Relaxed structures from a DFT study of these cases:
- W on Ga's site with added H near the interface of amorphous SiO2 on amorphous InGaZnO4
- W on Ga's site near the interface of amorphous SiO2 on amorphous InGaZnO4

They can include metastable forms and reference structures, such as a clean host or a free molecule. Learned potentials proposed many of the starting structures, and made any amorphous part.

A periodic cell (Ga19HIn20O150Si35WZn20, charge +3, net moment 1 μB), relaxed in HSE06:
246
Lattice="11 0 0 0 11 0 0 0 26.3236" pbc="T T T"
Si 9.354 10.07 0.108
O 6.738 1.874 0.324
O 7.693 10.052 0.262
O 4.632 10.298 0.288
Zn 8.783 2.101 0.405
O 9.933 0.54 0.518
Zn 0.566 5.729 0.453
O 1.696 7.391 0.527
O 4.656 3.647 0.628
Ga 6.244 0.157 0.711
O 1.959 2.369 0.658
O 1.898 10.298 0.705
In 5.477 5.77 0.939
O 9.668 5.936 0.97
O 6.834 7.384 1.071
O 10.12 9.02 1.078
In 0.817 0.836 1.6
In 8.822 7.536 1.836
Ga 1.033 8.695 1.84
Zn 2.95 3.593 1.92
O 9.139 3.185 1.97
O 1.136 4.716 2.132
O 6.122 10.993 2.507
Zn 4.542 9.627 2.584
O 4.429 5.547 2.688
Ga 10.699 3.698 2.77
O 2.704 8.625 2.807
O 10.986 7.509 3.038
O 0.629 10.296 3.114
O 0.434 2.069 3.241
Zn 8.03 2.457 3.278
O 3.543 0.123 3.356
O 8.302 8.69 3.484
Zn 3.705 7.152 3.626
O 3.492 2.951 3.653
O 6.295 2.939 3.762
O 7.065 5.667 3.847
Zn 0.882 5.944 3.765
Zn 7.451 10.382 3.813
Ga 5.504 4.596 3.856
In 5.079 1.284 4.021
O 5.155 8.418 4.122
Ga 2.235 10.099 4.077
O 8.593 0.928 4.309
O 10.343 4.601 4.412
Zn 6.837 7.549 4.369
In 10.683 0.75 4.741
In 10.057 8.332 4.722
O 2.444 6.306 4.86
Ga 2.647 2.329 5.136
In 8.448 5.23 5.332
O 6.235 10.963 5.298
O 1.759 0.748 5.419
O 4.832 4.766 5.57
O 2.609 9.185 5.636
O 8.421 7.346 5.737
O 10.658 9.939 5.779
Zn 5.078 9.378 5.941
O 4.311 1.966 6.016
O 0.227 7.086 6.088
Zn 10.916 3.728 6.215
Ga 3.154 5.166 6.168
O 1.962 3.679 6.324
In 7.885 1.091 6.422
O 10.035 1.985 6.351
Ga 1.957 7.66 6.431
O 7.25 3.943 6.577
Ga 5.454 3.402 6.722
O 6.103 7.97 6.95
O 9.616 4.981 7.157
In 1.997 10.55 7.248
Ga 7.819 8.44 7.259
O 3.113 6.518 7.399
O 8.192 10.261 7.351
O 6.199 1.789 7.64
O 4.222 10.149 7.581
Ga 4.553 0.939 7.74
Ga 10.383 6.647 7.67
Zn 10.079 9.812 7.66
O 4.166 3.96 8.024
O 1.549 8.616 8.141
Ga 8.197 4.132 8.228
O 2.783 1.317 8.252
Zn 10.366 1.699 8.349
Zn 5.561 6.751 8.296
O 9.339 8.019 8.27
Ga 2.466 3.113 8.379
O 0.32 0.022 8.459
O 8.482 2.265 8.551
O 0.638 3.199 8.749
O 7.157 5.671 8.945
O 0.621 6.053 8.908
In 2.408 7.067 9.409
Ga 6.818 1.696 9.495
O 4.442 7.683 9.596
O 5.042 0.773 9.677
Ga 0.058 4.559 9.803
O 9.223 4.683 9.803
O 6.88 9.077 9.783
In 4.739 9.706 9.757
Zn 4.785 4.085 9.948
Zn 0.842 9.63 9.957
H 6.745 8.214 10.22
O 3.032 3.109 10.293
O 6.507 3.358 10.289
O 2.711 10.13 10.491
In 2.981 1.133 10.749
O 3.648 5.611 10.687
W 7.999 5.79 10.813
O 10.278 10.425 10.873
O 7.491 0.831 10.995
In 8.304 9.943 11.026
O 6.52 6.776 11.169
O 1.443 8.012 11.151
O 9.216 6.989 11.275
O 0.708 4.884 11.492
Ga 4.709 6.932 11.498
O 9.68 2.493 11.604
Zn 2.578 4.332 11.744
Ga 10.563 0.933 11.936
O 4.707 8.781 12.01
O 1.324 1.483 12.137
In 7.605 2.633 12.133
O 7.942 4.74 12.22
In 0.293 6.851 12.449
O 3.798 0.419 12.544
Zn 10.627 3.763 12.713
In 2.714 9.224 12.661
O 7.596 9.378 12.896
O 5.638 2.504 12.99
O 4.555 6.379 13.257
O 9.871 0.001 13.461
Si 4.873 1.133 13.5
O 2.952 4.438 13.645
O 2.058 7.095 13.626
O 10.354 8.369 13.613
Ga 5.702 9.107 13.6
O 10.275 5.455 13.672
O 5.961 0.009 13.894
Zn 8.479 7.939 13.854
O 1.305 10.214 13.905
Zn 7.896 0.116 14.024
Si 3.198 6.048 14.045
O 8.246 2.03 14.135
In 1.79 1.429 14.216
O 10.919 2.569 14.213
Si 10.751 9.83 14.191
O 6.582 7.74 14.55
In 4.83 3.762 14.578
O 4.021 9.198 14.578
O 3.94 1.824 14.66
O 6.335 4.991 15.021
Si 9.532 2.46 15.057
Si 9.755 5.381 15.198
O 8.52 6.459 15.306
Si 6.846 6.417 15.478
O 9.184 3.941 15.606
O 3.519 5.873 15.646
O 10.218 9.878 15.729
O 1.652 1.657 16.192
O 10.968 5.778 16.16
Si 4.047 9.543 16.175
O 9.745 1.434 16.274
O 5.347 10.458 16.425
O 7.848 10.765 16.493
O 2.748 10.33 16.688
Si 9.467 10.919 16.727
O 4.342 3.742 16.844
O 6.532 6.799 17.01
Si 3.508 5.167 17.111
O 4.291 8.239 17.073
Si 6.465 0.162 17.3
Si 2.346 0.784 17.318
O 6.171 1.77 17.28
O 2.007 4.884 17.588
Si 0.496 5.492 17.647
Si 4.855 2.525 17.879
Si 5.291 7.298 17.914
O 3.666 1.47 17.99
O 4.358 5.991 18.198
O 9.899 10.632 18.235
O 10.535 4.469 18.431
O 0.513 6.94 18.35
O 1.334 0.578 18.549
O 6.507 10.609 18.814
Si 10.861 0.563 19.171
O 10.099 1.98 19.207
O 5.911 8.046 19.212
O 5.253 3.209 19.274
O 2.564 7.995 19.626
Si 10.331 3.487 19.697
Si 1.101 7.325 19.789
Si 5.901 9.546 19.88
O 4.343 9.841 20.197
O 3.112 4.088 20.45
O 0.148 8.378 20.543
O 0.656 3.456 20.611
Si 4.691 3.883 20.627
O 9.07 3.988 20.59
O 1.237 5.988 20.667
O 0.028 10.982 20.653
Si 3.319 8.772 20.83
O 5.332 5.352 20.872
Si 1.723 4.529 21.115
O 6.662 9.67 21.287
Si 0.6 9.68 21.4
O 2.201 9.606 21.644
O 4.06 7.633 21.735
O 4.976 2.942 21.905
Si 5.011 6.373 22.085
Si 8.802 3.922 22.176
O 7.517 3.026 22.524
O 6.432 6.952 22.552
O 1.868 4.586 22.72
O 6.093 0.802 22.824
O 8.569 5.4 22.824
O 8.881 8.04 22.807
Si 6.797 10.351 22.765
Si 6.089 2.398 22.936
O 10.15 3.385 22.887
O 10.93 9.677 22.85
O 8.398 10.608 22.95
Si 7.9 6.826 23.167
O 4.329 5.467 23.27
Si 9.442 9.459 23.37
Si 2.906 4.966 23.881
O 6.213 9.451 23.963
Si 10.575 3.39 24.441
O 5.701 2.841 24.461
O 0.715 2.265 24.69
O 2.407 6.26 24.735
O 2.959 3.616 24.807
O 7.734 6.827 24.794
O 9.601 9.489 24.969
O 2.953 0.832 25.131
O 10.912 4.848 25.093
O 2.928 9.009 25.079
O 9.134 3.114 25.19
Si 2.197 2.282 25.363
In 6.367 8.326 25.6
In 8.745 5.181 25.657
Si 2.866 7.491 25.689
Si 3.103 10.402 25.923
Si 5.904 3.177 26.026
O 4.437 7.206 26.116
O 6.847 4.507 26.233

A periodic cell (Ga19HIn20O150Si35WZn20, charge +3, net moment 1 μB), relaxed in HSE06:
246
Lattice="11 0 0 0 11 0 0 0 26.3236" pbc="T T T"
Si 9.302 10.068 0.093
O 4.702 10.295 0.121
O 7.613 9.965 0.234
O 9.784 0.53 0.393
O 6.726 1.895 0.366
Zn 8.871 2.131 0.445
O 1.584 7.478 0.51
O 4.664 3.738 0.558
Zn 0.45 5.82 0.551
Ga 6.255 0.166 0.697
O 2.148 2.481 0.739
O 2.055 10.393 0.815
In 5.408 5.789 0.877
O 9.544 6.041 1.008
O 6.655 7.45 1.103
O 10.02 9.05 1.165
In 8.617 7.615 1.836
Ga 0.944 8.771 1.835
Zn 3.041 3.864 1.933
O 9.169 3.18 2.068
In 1.871 0.993 2.181
O 1.1 4.742 2.171
O 6.029 10.881 2.487
Zn 4.589 9.46 2.632
O 4.344 5.433 2.666
Ga 10.757 3.605 2.821
O 2.738 8.494 2.816
O 0.042 7.527 3.081
O 0.728 10.286 3.147
Zn 7.91 2.437 3.238
O 6.082 2.885 3.274
O 0.548 2.062 3.439
O 3.467 10.988 3.354
O 3.197 2.594 3.462
O 8.202 8.623 3.615
Zn 3.715 7.037 3.704
Ga 5.573 4.561 3.789
Zn 0.866 5.932 3.809
Zn 7.416 10.363 3.794
O 7.027 5.679 3.865
In 4.999 1.276 3.993
Ga 2.237 9.832 4.122
O 8.576 0.902 4.217
O 5.162 8.311 4.217
O 10.387 4.53 4.458
In 10.635 0.639 4.683
In 9.993 8.204 4.726
Zn 6.876 7.486 4.76
O 2.448 6.177 4.942
Ga 2.502 2.216 5.133
In 8.462 5.003 5.227
O 6.206 0.019 5.256
O 1.697 0.587 5.49
O 4.804 4.656 5.478
O 2.664 9.037 5.69
O 10.579 9.854 5.745
O 7.327 3.32 5.784
O 8.623 6.995 5.769
O 4.186 1.894 5.919
Zn 5.101 9.439 5.901
O 0.227 7.035 6.093
In 7.826 1.286 6.3
O 1.833 3.585 6.273
Zn 10.829 3.654 6.262
Ga 3.154 4.978 6.257
O 10.039 1.871 6.373
Ga 1.944 7.522 6.428
Ga 5.675 3.621 6.771
O 6.239 8.059 6.876
O 9.422 4.862 7.242
In 2.081 10.464 7.245
O 3.193 6.485 7.401
O 8.149 10.573 7.448
Ga 10.043 6.676 7.47
O 4.27 10.214 7.541
Ga 4.473 1.048 7.634
O 6.079 1.958 7.645
Zn 9.989 9.863 7.552
O 3.909 3.934 7.87
O 6.42 4.994 7.914
Zn 5.274 6.736 7.936
Ga 7.521 8.885 7.896
O 1.54 8.669 8.149
O 9.22 8.147 8.234
O 2.663 1.262 8.257
Zn 10.197 1.785 8.379
Ga 2.312 3.065 8.386
Ga 8.029 4.2 8.452
O 0.1 0.064 8.628
O 8.373 2.39 8.564
O 0.465 6.17 8.745
O 0.497 3.271 8.754
In 2.353 7.016 9.378
Ga 6.725 1.716 9.466
O 4.426 7.705 9.479
O 4.988 0.811 9.632
O 6.89 9.208 9.61
Ga 10.9 4.734 9.702
In 4.805 9.715 9.739
Zn 4.77 4.149 9.751
O 9.018 5.009 9.855
Zn 0.904 9.525 9.971
O 3.022 3.114 10.223
O 6.492 3.412 10.243
O 2.74 10.13 10.49
O 3.619 5.633 10.576
In 3.031 1.141 10.717
O 6.521 6.435 10.73
O 10.305 10.497 10.677
O 7.482 0.846 10.93
In 8.259 9.938 10.942
O 1.493 7.991 11.111
W 8.122 5.986 11.325
Ga 4.777 6.956 11.306
O 9.417 7.21 11.341
O 0.66 4.948 11.383
O 9.71 2.527 11.467
Zn 2.544 4.352 11.641
Ga 10.616 1 11.843
O 4.826 8.791 11.919
O 1.369 1.515 12.075
In 7.623 2.611 12.067
O 8.177 4.614 12.423
O 3.836 0.436 12.517
In 0.383 6.892 12.485
Zn 10.609 3.811 12.644
In 2.812 9.256 12.633
H 7.581 6.761 12.801
O 7.638 9.424 12.845
O 5.681 2.524 12.963
O 4.665 6.436 13.097
O 9.918 10.967 13.258
Si 4.907 1.159 13.474
O 3.037 4.502 13.516
O 2.19 7.17 13.559
O 10.414 8.381 13.643
Ga 5.753 9.129 13.569
O 10.391 5.494 13.688
Zn 8.508 7.915 13.752
O 1.348 10.253 13.838
O 5.994 0.033 13.853
Si 3.328 6.094 13.927
Zn 7.937 0.104 13.981
O 8.296 2 14.064
O 10.924 2.573 14.118
Si 10.792 9.872 14.116
In 1.819 1.452 14.166
In 4.891 3.798 14.548
O 4.046 9.246 14.516
O 3.961 1.871 14.61
O 6.597 7.892 14.675
Si 9.55 2.495 14.993
O 6.351 5.1 14.952
Si 9.777 5.425 15.184
O 8.552 6.507 15.297
O 9.181 3.975 15.51
O 3.607 5.887 15.54
Si 6.88 6.499 15.486
O 10.228 10.015 15.631
O 1.654 1.669 16.137
Si 4.074 9.586 16.124
O 10.956 5.793 16.186
O 9.756 1.524 16.253
O 5.354 10.527 16.365
O 7.864 10.828 16.449
Si 9.48 0.002 16.683
O 2.769 10.359 16.651
O 4.387 3.785 16.792
Si 3.54 5.211 17.029
O 6.571 6.79 17.04
O 4.347 8.275 17
O 6.188 1.818 17.242
Si 6.475 0.208 17.256
Si 2.355 0.816 17.28
O 2.039 4.909 17.491
Si 0.528 5.504 17.653
Si 4.872 2.568 17.845
O 3.674 1.519 17.932
Si 5.308 7.335 17.889
O 4.343 6.045 18.14
O 9.92 10.68 18.177
O 0.565 6.956 18.344
O 1.343 0.629 18.515
O 10.593 4.476 18.462
O 6.499 10.641 18.761
Si 10.872 0.585 19.152
O 10.101 1.999 19.234
O 5.27 3.24 19.243
O 5.893 8.094 19.193
O 2.589 8.06 19.613
Si 10.348 3.504 19.734
Si 1.156 7.33 19.786
Si 5.908 9.596 19.858
O 4.359 9.902 20.212
O 3.114 3.962 20.465
Si 4.704 3.877 20.618
O 9.114 4.041 20.646
O 1.351 5.963 20.601
O 0.181 8.331 20.581
O 0.022 10.944 20.609
O 0.661 3.446 20.656
O 5.239 5.389 20.832
Si 3.328 8.831 20.834
Si 1.758 4.504 21.121
O 6.713 9.737 21.236
Si 0.591 9.669 21.408
O 2.195 9.648 21.645
O 4.055 7.686 21.737
O 5.074 2.974 21.895
Si 4.986 6.407 22.063
Si 8.847 3.941 22.239
O 7.603 2.977 22.538
O 6.444 6.943 22.451
O 1.885 4.63 22.718
O 6.11 0.809 22.849
O 8.883 8.006 22.806
Si 6.795 10.349 22.752
Si 6.153 2.405 22.948
O 8.53 5.388 22.937
O 10.906 9.68 22.851
O 10.207 3.453 22.959
O 8.387 10.572 23.023
Si 7.852 6.842 23.184
O 4.329 5.529 23.283
Si 9.436 9.414 23.408
Si 2.902 5.024 23.891
O 6.143 9.389 23.856
O 5.769 2.881 24.463
Si 10.58 3.471 24.532
O 2.362 6.319 24.717
O 0.72 2.37 24.836
O 2.969 3.678 24.814
O 7.604 6.88 24.801
O 9.589 9.347 25.006
O 2.951 0.898 25.146
O 2.833 9.07 25.069
O 9.124 3.206 25.242
O 10.89 4.95 25.163
Si 2.227 2.354 25.433
In 8.714 5.271 25.64
In 6.232 8.416 25.597
Si 2.768 7.554 25.682
Si 3.121 10.45 25.9
Si 5.949 3.208 26.035
O 4.327 7.263 26.144
O 6.875 4.542 26.281

A periodic cell (Ga19HIn20O150Si35WZn20, net moment 2 μB), relaxed in HSE06:
246
Lattice="11 0 0 0 11 0 0 0 26.3236" pbc="T T T"
O 6.86 4.58 0.012
O 4.748 10.346 0
Si 9.301 10.097 0.079
O 7.61 9.987 0.158
O 9.739 0.571 0.387
O 6.7 1.924 0.401
O 1.541 7.517 0.518
Zn 8.835 2.176 0.582
O 4.625 3.792 0.552
Zn 0.423 5.826 0.591
Ga 6.266 0.182 0.697
O 2.15 2.526 0.706
O 2.129 10.477 0.8
In 5.378 5.83 0.917
O 9.517 6.076 0.99
O 6.635 7.486 1.115
O 9.984 9.069 1.16
In 8.608 7.628 1.872
Ga 0.922 8.736 1.916
Zn 2.99 3.894 1.966
In 1.9 1.029 2.182
O 9.057 3.239 2.174
O 1.05 4.758 2.193
O 6.046 10.806 2.458
O 4.315 5.431 2.679
Zn 4.612 9.409 2.707
O 2.711 8.483 2.837
Ga 10.691 3.628 2.864
O 10.978 7.499 3.092
O 0.743 10.273 3.111
O 5.999 2.864 3.181
O 0.445 2.024 3.306
O 3.507 10.958 3.326
O 3.128 2.55 3.425
Zn 7.861 2.52 3.47
O 8.176 8.585 3.648
Ga 5.555 4.532 3.791
Zn 3.662 7.018 3.751
Zn 7.415 10.334 3.828
O 7.018 5.631 3.924
Zn 0.805 5.92 3.918
In 5.027 1.23 3.99
Ga 2.238 9.877 4.147
O 8.561 0.864 4.234
O 5.143 8.24 4.235
O 10.359 4.54 4.498
In 10.641 0.636 4.645
Zn 6.854 7.431 4.824
In 9.97 8.185 4.779
O 2.429 6.158 4.965
Ga 2.552 2.217 5.159
O 6.165 10.927 5.236
O 1.743 0.57 5.38
In 8.419 4.969 5.38
O 4.769 4.585 5.457
O 7.309 3.187 5.587
O 2.645 9.038 5.696
O 10.562 9.861 5.718
O 8.609 6.98 5.806
O 4.252 1.897 5.892
Zn 5.073 9.369 5.933
O 0.235 7.042 6.115
O 1.847 3.584 6.213
O 10.111 1.864 6.311
Zn 10.858 3.664 6.343
Ga 3.154 4.957 6.289
In 7.938 1.262 6.353
Ga 1.958 7.533 6.512
Ga 5.657 3.51 6.721
O 6.224 7.975 6.887
In 1.995 10.487 7.239
O 9.452 4.82 7.287
O 3.209 6.438 7.415
O 8.141 10.497 7.433
Ga 10.064 6.632 7.513
Ga 4.502 0.972 7.639
O 6.127 1.838 7.584
Zn 10.015 9.853 7.588
O 4.266 10.15 7.555
O 6.516 4.91 7.713
O 3.945 3.887 7.894
Ga 7.527 8.803 7.889
Zn 5.358 6.62 8.05
O 2.741 1.255 8.155
O 9.244 8.127 8.231
O 1.659 8.602 8.181
Zn 10.356 1.659 8.35
O 8.476 2.253 8.431
O 0.319 10.971 8.437
Ga 2.384 2.997 8.499
Ga 7.928 4.068 8.665
O 0.461 6.121 8.744
O 0.559 3.247 8.751
Ga 6.835 1.462 9.364
In 2.345 6.967 9.411
O 4.42 7.617 9.521
O 6.883 9.084 9.599
O 5.047 0.711 9.658
Ga 10.781 4.691 9.661
In 4.802 9.614 9.697
Zn 4.841 4.063 9.805
O 6.62 3.268 9.946
O 8.965 4.889 9.956
Zn 0.974 9.638 9.992
O 3.136 2.992 10.271
O 3.541 5.539 10.563
O 6.362 6.063 10.555
O 7.688 0.647 10.776
O 2.924 10.116 10.758
O 10.362 10.33 10.848
In 8.422 9.603 10.898
In 3.218 1.107 11.049
O 1.481 7.993 11.097
O 0.56 4.96 11.329
O 9.792 2.447 11.443
Ga 4.817 6.714 11.351
O 9.27 7.387 11.397
Zn 2.395 4.276 11.531
W 7.949 5.969 11.551
In 7.755 2.505 11.813
Ga 10.631 0.855 11.862
O 1.325 1.545 12.016
O 4.781 8.436 12.126
O 5.74 2.468 12.382
In 0.212 6.922 12.354
Zn 10.558 3.823 12.591
O 7.698 4.432 12.668
In 2.746 8.905 12.754
O 7.589 9.426 12.796
H 7.168 6.78 12.884
O 3.641 1.118 13.123
O 4.574 5.65 13.088
O 2.211 6.829 13.398
O 9.959 10.995 13.417
O 2.459 4.145 13.469
Si 5.158 1.513 13.582
O 10.127 5.526 13.587
Zn 8.463 7.859 13.587
Ga 5.776 9.185 13.59
O 5.969 0.105 13.672
O 10.367 8.328 13.724
Zn 7.95 0.106 13.792
O 1.367 10.043 13.781
Si 3.133 5.588 13.913
O 8.252 2.006 14.014
In 1.917 2.054 14.009
In 5.995 4.199 13.957
O 10.869 2.706 14.145
Si 10.831 9.814 14.166
O 4.073 9.237 14.538
O 5.187 2.512 14.825
O 6.705 8.108 14.811
Si 9.476 2.519 14.962
Si 9.722 5.436 15.165
O 9.048 4.003 15.486
O 6.295 5.464 15.456
O 3.405 5.624 15.503
O 8.655 6.636 15.468
Si 7.026 6.822 15.749
O 10.336 9.992 15.718
O 2.133 1.935 15.97
O 0.029 5.625 16.082
Si 4.091 9.683 16.108
O 9.758 1.535 16.208
O 5.358 10.668 16.286
O 7.891 10.798 16.491
O 2.764 10.45 16.603
Si 9.502 0.003 16.659
Si 3.574 5.111 17.033
O 4.407 3.749 17.082
O 4.368 8.44 17.081
Si 2.483 0.959 17.169
Si 6.502 0.202 17.264
O 6.741 7.227 17.284
O 6.319 1.798 17.459
O 2.066 4.917 17.615
Si 0.558 5.496 17.596
O 3.784 1.424 18.032
Si 4.955 2.533 17.967
O 4.387 6.117 18.012
Si 5.288 7.451 17.959
O 1.272 0.922 18.237
O 0.562 6.993 18.226
O 9.926 10.763 18.186
O 10.559 4.561 18.467
O 6.44 10.502 18.723
Si 10.915 0.718 19.048
O 10.078 2.084 19.266
O 5.326 3.103 19.441
O 5.684 8.071 19.41
O 2.573 8.136 19.567
Si 10.319 3.595 19.739
Si 1.133 7.4 19.669
Si 5.831 9.616 19.918
O 4.306 9.986 20.338
O 0.137 8.416 20.437
O 0.242 0.052 20.471
O 3.094 4.021 20.462
O 1.327 6.057 20.533
O 0.624 3.557 20.677
Si 4.674 3.86 20.687
O 9.082 4.112 20.668
Si 3.295 8.836 20.843
O 5.238 5.369 20.873
Si 1.744 4.612 21.087
Si 0.573 9.723 21.305
O 6.695 9.819 21.257
O 3.998 7.666 21.73
O 2.139 9.578 21.689
O 4.939 3.018 22.038
Si 4.974 6.425 22.064
Si 8.794 3.98 22.253
O 6.43 6.985 22.429
O 7.52 3.039 22.518
O 1.875 4.777 22.682
O 10.797 9.791 22.696
O 8.855 8.049 22.83
Si 6.736 10.388 22.785
O 6.059 0.851 22.905
Si 6.093 2.449 23.002
O 10.127 3.455 22.996
O 8.498 5.427 22.97
O 8.318 10.619 23.093
Si 7.816 6.888 23.203
O 4.332 5.588 23.322
Si 9.405 9.475 23.397
O 6.08 9.38 23.836
Si 2.884 5.092 23.887
O 5.774 2.928 24.518
Si 10.536 3.48 24.565
O 2.341 6.372 24.733
O 0.703 2.394 24.819
O 2.933 3.723 24.766
O 7.557 6.919 24.813
O 9.674 9.419 24.979
O 2.953 0.951 25.09
O 2.815 9.112 25.067
O 10.862 4.967 25.167
O 9.106 3.213 25.319
Si 2.216 2.395 25.412
In 8.68 5.296 25.645
In 6.175 8.468 25.621
Si 2.736 7.607 25.705
Si 3.145 10.511 25.867
Si 5.934 3.245 26.092
O 4.289 7.31 26.183

A periodic cell (Ga19HIn20O150Si35WZn20, charge -1, net moment 1 μB), relaxed in HSE06:
246
Lattice="11 0 0 0 11 0 0 0 26.3236" pbc="T T T"
O 6.845 4.59 0.002
O 7.603 10.008 0.136
Si 9.292 10.085 0.074
O 9.757 0.561 0.338
O 6.708 1.934 0.388
Zn 8.848 2.161 0.549
O 4.612 3.784 0.539
O 1.525 7.533 0.495
Zn 0.432 5.829 0.574
Ga 6.255 0.195 0.686
O 2.119 2.54 0.68
O 2.144 10.507 0.776
In 5.365 5.844 0.93
O 9.537 6.068 0.997
O 6.656 7.478 1.094
O 9.959 9.062 1.164
In 8.614 7.595 1.925
Ga 0.88 8.724 1.927
Zn 2.972 3.907 1.952
O 9.059 3.248 2.123
In 1.882 1.036 2.167
O 1.045 4.769 2.178
O 6.018 10.817 2.442
O 4.277 5.437 2.671
Zn 4.578 9.414 2.691
Ga 10.682 3.637 2.845
O 2.653 8.482 2.834
O 10.925 7.497 3.099
O 0.709 10.284 3.094
O 5.989 2.894 3.17
O 0.437 2.038 3.306
O 3.481 10.959 3.321
Zn 7.849 2.525 3.409
O 3.113 2.554 3.398
Zn 3.629 7.026 3.742
O 8.151 8.586 3.683
Ga 5.539 4.56 3.784
Zn 7.388 10.34 3.809
O 7.004 5.668 3.902
Zn 0.785 5.925 3.905
In 5.002 1.253 3.965
Ga 2.203 9.885 4.141
O 8.538 0.878 4.191
O 5.104 8.257 4.217
O 10.348 4.543 4.491
In 10.604 0.637 4.63
Zn 6.822 7.446 4.831
In 9.947 8.193 4.812
O 2.395 6.172 4.971
Ga 2.501 2.227 5.122
O 6.154 10.964 5.232
In 8.408 4.976 5.347
O 1.702 0.579 5.366
O 4.749 4.617 5.454
O 7.273 3.215 5.616
O 2.604 9.05 5.7
O 10.563 9.871 5.746
O 4.199 1.903 5.864
O 8.598 6.974 5.866
Zn 5.043 9.396 5.898
O 1.807 3.577 6.221
O 0.209 7.042 6.152
In 7.872 1.25 6.313
O 10.055 1.858 6.309
Zn 10.81 3.655 6.327
Ga 3.116 4.956 6.275
Ga 1.934 7.54 6.514
Ga 5.644 3.544 6.712
O 6.186 7.992 6.854
In 1.922 10.496 7.223
O 9.393 4.812 7.339
O 3.188 6.438 7.421
Ga 10.003 6.644 7.521
O 4.243 10.165 7.534
O 8.096 10.514 7.46
Ga 4.448 0.993 7.576
O 6.072 1.86 7.582
Zn 9.963 9.863 7.597
O 6.447 4.928 7.781
O 3.901 3.883 7.874
Ga 7.489 8.8 7.873
Zn 5.276 6.635 7.963
O 2.703 1.242 8.17
O 1.663 8.607 8.217
Zn 10.299 1.651 8.332
O 9.2 8.138 8.289
O 8.428 2.264 8.458
Ga 2.335 2.994 8.464
O 0.272 10.968 8.471
Ga 7.925 4.087 8.627
O 0.513 3.228 8.761
O 0.402 6.142 8.793
Ga 6.777 1.502 9.343
In 2.332 6.946 9.419
O 4.43 7.6 9.537
O 6.83 9.089 9.588
In 4.754 9.628 9.618
O 5.011 0.73 9.672
Zn 4.806 4.058 9.73
Ga 10.789 4.674 9.672
O 6.597 3.301 9.979
O 8.95 4.832 10.029
Zn 0.945 9.604 9.973
O 3.103 2.995 10.25
O 3.587 5.528 10.59
O 6.486 6.142 10.709
O 7.627 0.699 10.784
In 8.348 9.729 10.814
O 2.91 10.095 10.775
O 10.337 10.292 10.89
In 3.21 1.099 10.997
O 1.485 7.972 11.136
Ga 4.835 6.741 11.321
O 0.585 4.934 11.351
O 9.334 7.228 11.419
O 9.794 2.427 11.484
Zn 2.436 4.261 11.541
W 8.093 5.929 11.575
In 7.757 2.542 11.78
Ga 10.648 0.831 11.864
O 1.332 1.539 12.038
O 4.804 8.418 12.164
In 0.325 6.862 12.442
O 5.784 2.506 12.467
Zn 10.647 3.764 12.606
O 7.709 4.476 12.676
In 2.773 8.939 12.726
O 7.627 9.415 12.767
H 7.398 6.799 12.929
O 3.671 1.096 13.091
O 4.614 5.636 13.124
O 9.993 0.001 13.454
O 2.488 4.136 13.49
O 2.257 6.827 13.454
Si 5.169 1.487 13.602
O 10.149 5.492 13.602
Ga 5.804 9.174 13.589
O 6.006 0.094 13.676
Zn 7.983 0.128 13.734
Zn 8.521 7.936 13.68
O 10.413 8.327 13.719
O 1.407 10.049 13.825
Si 3.175 5.573 13.937
In 1.958 2.017 14.017
O 8.277 2.023 14.021
In 5.953 4.152 13.986
O 10.911 2.698 14.19
Si 10.869 9.815 14.184
O 4.109 9.239 14.55
O 6.752 8.09 14.815
O 5.148 2.457 14.87
Si 9.503 2.505 14.977
Si 9.753 5.411 15.182
O 6.365 5.426 15.449
O 9.081 3.986 15.523
O 3.448 5.605 15.531
O 8.703 6.624 15.5
O 10.351 9.958 15.734
Si 7.066 6.795 15.754
O 2.155 1.91 15.984
O 0.076 5.612 16.076
Si 4.124 9.673 16.117
O 9.777 1.509 16.218
O 5.384 10.665 16.3
O 7.915 10.775 16.519
O 2.796 10.428 16.626
Si 9.524 10.98 16.671
O 4.436 3.742 17.108
Si 3.6 5.101 17.061
O 4.408 8.425 17.085
Si 2.514 0.939 17.183
Si 6.528 0.196 17.278
O 6.766 7.196 17.286
O 6.351 1.792 17.473
O 2.091 4.914 17.638
Si 0.584 5.492 17.597
O 3.814 1.41 18.044
Si 4.983 2.519 17.984
O 4.414 6.109 18.036
Si 5.32 7.439 17.969
O 0.571 6.995 18.213
O 9.961 10.74 18.195
O 1.309 0.897 18.258
O 10.575 4.556 18.453
O 6.459 10.499 18.735
Si 10.941 0.704 19.055
O 10.107 2.073 19.242
O 5.722 8.064 19.413
O 5.347 3.086 19.46
O 2.58 8.143 19.551
Si 10.333 3.585 19.723
Si 1.142 7.404 19.657
Si 5.854 9.609 19.928
O 4.324 9.972 20.334
O 3.105 4.021 20.449
O 0.147 8.418 20.43
O 0.25 0.052 20.488
O 1.339 6.056 20.508
O 9.079 4.085 20.63
O 0.635 3.558 20.663
Si 4.682 3.85 20.697
Si 3.305 8.829 20.835
O 5.255 5.355 20.877
Si 1.756 4.614 21.076
Si 0.583 9.716 21.313
O 6.717 9.823 21.258
O 3.997 7.648 21.709
O 2.152 9.573 21.682
O 4.925 3.002 22.044
Si 4.982 6.419 22.064
Si 8.786 3.982 22.219
O 6.429 7 22.416
O 7.508 3.046 22.488
O 1.882 4.793 22.665
O 10.814 9.774 22.706
O 8.855 8.057 22.8
Si 6.759 10.39 22.79
O 6.075 0.85 22.9
O 8.498 5.442 22.881
Si 6.094 2.448 23.004
O 10.118 3.461 22.963
O 8.343 10.627 23.085
Si 7.824 6.888 23.18
O 4.336 5.586 23.315
Si 9.412 9.465 23.398
O 6.108 9.371 23.826
Si 2.88 5.109 23.883
O 5.779 2.932 24.512
Si 10.526 3.494 24.536
O 2.34 6.401 24.705
O 0.696 2.409 24.774
O 2.922 3.74 24.752
O 7.576 6.902 24.785
O 2.808 9.132 25.044
O 9.664 9.387 24.977
O 2.944 0.972 25.051
O 10.855 4.979 25.134
O 9.098 3.22 25.287
Si 2.202 2.408 25.392
In 6.186 8.469 25.624
In 8.674 5.297 25.676
Si 2.728 7.631 25.695
Si 3.146 10.536 25.841
Si 5.929 3.252 26.092
O 4.279 7.327 26.172
O 4.753 10.375 26.268
